Relaxed structures: InAs0.75P0.25/In0.5Al0.5As on In0.75Al0.25As(001)

Each layer is strained to the substrate's lattice, and an alloy is one quasirandom cell.

Bulk In0.5Al0.5As, strained in its (001) plane (In0.5Al0.5As), relaxed in r2SCAN+rVV10:
{"group": "C2", "cell": {"a": 11.962, "b": 11.962, "c": 11.493, "beta": 90.0}, "sites": [["Al", "4c", 0.1211, 0.6249, 0.8703], ["Al", "4c", 0.1214, 0.625, 0.3797], ["Al", "4c", 0.1249, 0.8712, 0.6212], ["Al", "4c", 0.125, 0.3788, 0.6197], ["As", "2a", 0, 0.2497, 0], ["As", "2a", 0, 0.7366, 0], ["As", "2b", 0, 0.2626, 0.5], ["As", "2b", 0, 0.7499, 0.5], ["As", "4c", 0.0064, 0.9938, 0.7399], ["As", "4c", 0.0065, 0.5067, 0.7398], ["As", "4c", 0.237, 0.7505, 0.7498], ["As", "4c", 0.2434, 0.4933, 0.4903], ["As", "4c", 0.2436, 0.5062, 0.9899], ["As", "4c", 0.25, 0.2501, 0.7299], ["In", "4c", 0.1249, 0.3793, 0.1296], ["In", "4c", 0.1249, 0.8707, 0.1299], ["In", "4c", 0.1293, 0.125, 0.3796], ["In", "4c", 0.1296, 0.125, 0.8703]]}

A superlattice of the two layers (12 Al, 42 As, 36 In and 6 P atoms), relaxed in r2SCAN:
96
Lattice="8.4584 0 0 0 8.4584 0 0 0 35.5336" pbc="T T T"
In 4.241 8.436 0.73
In 8.447 8.426 0.739
In 4.281 4.253 0.811
In 8.404 4.262 0.786
P 6.346 4.246 2.307
As 2.111 4.26 2.291
As 2.121 8.426 2.278
As 6.339 8.444 2.292
In 2.114 2.112 3.803
In 6.345 2.154 3.767
In 6.308 6.307 3.82
In 2.159 6.345 3.881
As 4.246 2.118 5.333
As 8.442 2.118 5.335
P 4.256 6.338 5.349
As 8.44 6.341 5.349
In 4.279 8.42 6.842
In 8.411 0.002 6.883
In 8.416 4.228 6.89
In 4.273 4.266 6.851
As 2.125 4.234 8.366
P 6.335 4.234 8.369
As 2.124 8.454 8.365
P 6.335 8.454 8.366
In 6.339 2.113 9.819
In 6.345 6.346 9.828
In 2.118 2.119 9.908
In 2.113 6.34 9.916
As 4.257 2.116 11.41
As 8.43 2.123 11.421
As 4.256 6.343 11.414
As 8.431 6.338 11.424
In 4.239 0.003 12.952
In 4.278 4.226 12.957
In 8.407 4.234 12.994
In 8.449 8.456 12.966
As 2.123 0.001 14.507
As 2.135 4.228 14.469
P 6.321 4.236 14.479
As 6.337 8.453 14.516
In 2.139 2.132 16.043
In 6.321 2.172 15.98
In 2.181 6.327 16.04
In 6.28 6.288 16.006
As 8.433 2.215 17.534
As 8.451 6.243 17.487
As 4.259 2.118 17.614
P 4.241 6.338 17.574
Al 4.245 4.29 18.867
Al 8.44 4.251 18.908
Al 4.255 8.395 18.873
In 8.425 8.44 18.937
As 2.126 4.24 20.166
As 6.329 4.332 20.248
As 2.24 8.452 20.277
As 6.209 8.358 20.376
In 2.169 2.153 21.767
In 6.295 2.153 21.767
In 2.156 6.309 21.78
Al 6.306 6.307 21.753
As 8.344 6.341 23.135
As 0.002 2.111 23.244
As 4.351 6.227 23.262
As 4.232 2.22 23.387
In 8.417 4.261 24.742
In 8.416 8.42 24.743
Al 4.263 4.262 24.753
In 4.268 8.418 24.754
As 2.218 4.343 26.13
As 6.231 4.23 26.25
As 2.11 8.351 26.246
As 6.344 0.001 26.366
Al 6.31 2.148 27.631
In 2.152 2.152 27.619
Al 2.148 6.31 27.609
Al 6.312 6.312 27.621
As 0.001 6.223 28.882
As 8.351 2.227 28.999
As 4.23 6.341 29.007
As 4.342 2.115 29.122
Al 4.261 4.262 30.397
Al 8.423 4.264 30.379
Al 4.261 8.424 30.402
In 8.424 8.418 30.362
As 2.109 4.233 31.646
As 2.205 0 31.749
As 6.346 4.348 31.774
As 6.249 8.345 31.86
In 6.335 2.139 33.249
In 2.126 2.151 33.251
In 2.13 6.312 33.257
Al 6.331 6.325 33.276
As 4.33 6.313 34.716
As 8.361 6.33 34.683
As 4.232 2.143 34.801
As 8.458 2.129 34.787
